Relaxed crystal structures

LaCu3O4 (Pm-3n), relaxed in r2SCAN:
{"group": "Pm-3n", "cell": {"a": 5.747}, "sites": [["La", "2a", 0, 0, 0], ["Cu", "6c", 0.25, 0, 0.5], ["O", "8e", 0.25, 0.25, 0.25]]}

CoCuZnGa (F-43m), relaxed in r2SCAN:
{"group": "F-43m", "cell": {"a": 5.837}, "sites": [["Co", "4a", 0, 0, 0], ["Cu", "4b", 0.5, 0.5, 0.5], ["Zn", "4c", 0.25, 0.25, 0.25], ["Ga", "4d", 0.75, 0.75, 0.75]]}

CoCuZnGa (F-43m), no spin, relaxed in r2SCAN:
{"group": "F-43m", "cell": {"a": 5.775}, "sites": [["Co", "4a", 0, 0, 0], ["Cu", "4b", 0.5, 0.5, 0.5], ["Zn", "4c", 0.25, 0.25, 0.25], ["Ga", "4d", 0.75, 0.75, 0.75]]}

FeCuGa2 (Fm-3m), relaxed in r2SCAN:
{"group": "Fm-3m", "cell": {"a": 5.9}, "sites": [["Fe", "4a", 0, 0, 0], ["Cu", "4b", 0.5, 0.5, 0.5], ["Ga", "8c", 0.25, 0.25, 0.25]]}

Cu2CoGe (Pmmn), relaxed in r2SCAN:
{"group": "Pmmn", "origin": 1, "cell": {"a": 4.944, "b": 4.089, "c": 4.744}, "sites": [["Ge", "2a", 0, 0, 0.6668], ["Co", "2b", 0, 0.5, 0.3744], ["Cu", "4f", 0.2494, 0, 0.1442]]}

Cu2NiIn (Pmmn), relaxed in r2SCAN:
{"group": "Pmmn", "origin": 1, "cell": {"a": 5.26, "b": 4.282, "c": 4.731}, "sites": [["In", "2a", 0, 0, 0.6443], ["Ni", "2b", 0, 0.5, 0.3112], ["Cu", "4f", 0.2488, 0, 0.1481]]}

Co3NiCu8 (P-3m1), relaxed in r2SCAN:
{"group": "P-3m1", "cell": {"a": 4.984, "c": 6.283}, "sites": [["Ni", "1a", 0, 0, 0], ["Co", "3e", 0.5, 0, 0], ["Cu", "2d", "1/3", "2/3", 0.3346], ["Cu", "6i", 0.8335, 0.1665, 0.3329]]}

CoNi4Cu11 (R3m), relaxed in r2SCAN:
{"group": "R3m", "cell": {"a": 5.003, "c": 24.688}, "sites": [["Co", "3a", 0, 0, 0], ["Ni", "9b", 0.5007, 0.4993, 0.0008], ["Ni", "3a", 0, 0, 0.7491], ["Cu", "9b", 0.5003, 0.4997, 0.7498], ["Cu", "3a", 0, 0, 0.5003], ["Cu", "9b", 0.4994, 0.5006, 0.4997], ["Cu", "3a", 0, 0, 0.2512], ["Cu", "9b", 0.4995, 0.5005, 0.2507]]}

Ni3Cu7Ge2 (P-3m1), relaxed in r2SCAN:
{"group": "P-3m1", "cell": {"a": 5.114, "c": 6.182}, "sites": [["Cu", "1a", 0, 0, 0], ["Ni", "3e", 0.5, 0, 0], ["Ge", "2d", "1/3", "2/3", 0.308], ["Cu", "6i", 0.8327, 0.1673, 0.332]]}

Co3NiCu8 (P3m1), relaxed in r2SCAN:
{"group": "P3m1", "cell": {"a": 2.502, "c": 24.742}, "sites": [["Co", "1a", 0, 0, 0], ["Ni", "1b", "1/3", "2/3", 0.0812], ["Co", "1c", "2/3", "1/3", 0.1631], ["Co", "1a", 0, 0, 0.2421], ["Cu", "1b", "1/3", "2/3", 0.3269], ["Cu", "1c", "2/3", "1/3", 0.411], ["Cu", "1a", 0, 0, 0.495], ["Cu", "1b", "1/3", "2/3", 0.579], ["Cu", "1c", "2/3", "1/3", 0.663], ["Cu", "1a", 0, 0, 0.747], ["Cu", "1b", "1/3", "2/3", 0.831], ["Cu", "1c", "2/3", "1/3", 0.9153]]}

Co3NiCu8 (P3m1), relaxed in r2SCAN:
{"group": "P3m1", "cell": {"a": 2.496, "c": 24.996}, "sites": [["Ni", "1a", 0, 0, 0], ["Co", "1b", "1/3", "2/3", 0.0797], ["Cu", "1c", "2/3", "1/3", 0.1638], ["Cu", "1a", 0, 0, 0.2474], ["Cu", "1b", "1/3", "2/3", 0.331], ["Co", "1c", "2/3", "1/3", 0.4149], ["Cu", "1a", 0, 0, 0.4988], ["Cu", "1b", "1/3", "2/3", 0.5824], ["Cu", "1c", "2/3", "1/3", 0.666], ["Co", "1a", 0, 0, 0.75], ["Cu", "1b", "1/3", "2/3", 0.8339], ["Cu", "1c", "2/3", "1/3", 0.9174]]}

CoNi4Cu11 (R-3m), relaxed in r2SCAN:
{"group": "R-3m", "cell": {"a": 2.502, "c": 98.526}, "sites": [["Co", "3a", 0, 0, 0], ["Ni", "6c", 0, 0, 0.3131], ["Ni", "6c", 0, 0, 0.3739], ["Cu", "6c", 0, 0, 0.0612], ["Cu", "6c", 0, 0, 0.251], ["Cu", "6c", 0, 0, 0.4368], ["Cu", "6c", 0, 0, 0.1245], ["Cu", "6c", 0, 0, 0.1878], ["Cu", "3b", 0, 0, 0.5]]}

CoNi4Cu11 (P4/mmm), relaxed in r2SCAN:
{"group": "P4/mmm", "cell": {"a": 2.497, "c": 28.566}, "sites": [["Co", "1a", 0, 0, 0], ["Ni", "2h", 0.5, 0.5, 0.0604], ["Ni", "2g", 0, 0, 0.1199], ["Cu", "2h", 0.5, 0.5, 0.1818], ["Cu", "2g", 0, 0, 0.2453], ["Cu", "2h", 0.5, 0.5, 0.309], ["Cu", "2g", 0, 0, 0.3727], ["Cu", "2h", 0.5, 0.5, 0.4363], ["Cu", "1b", 0, 0, 0.5]]}
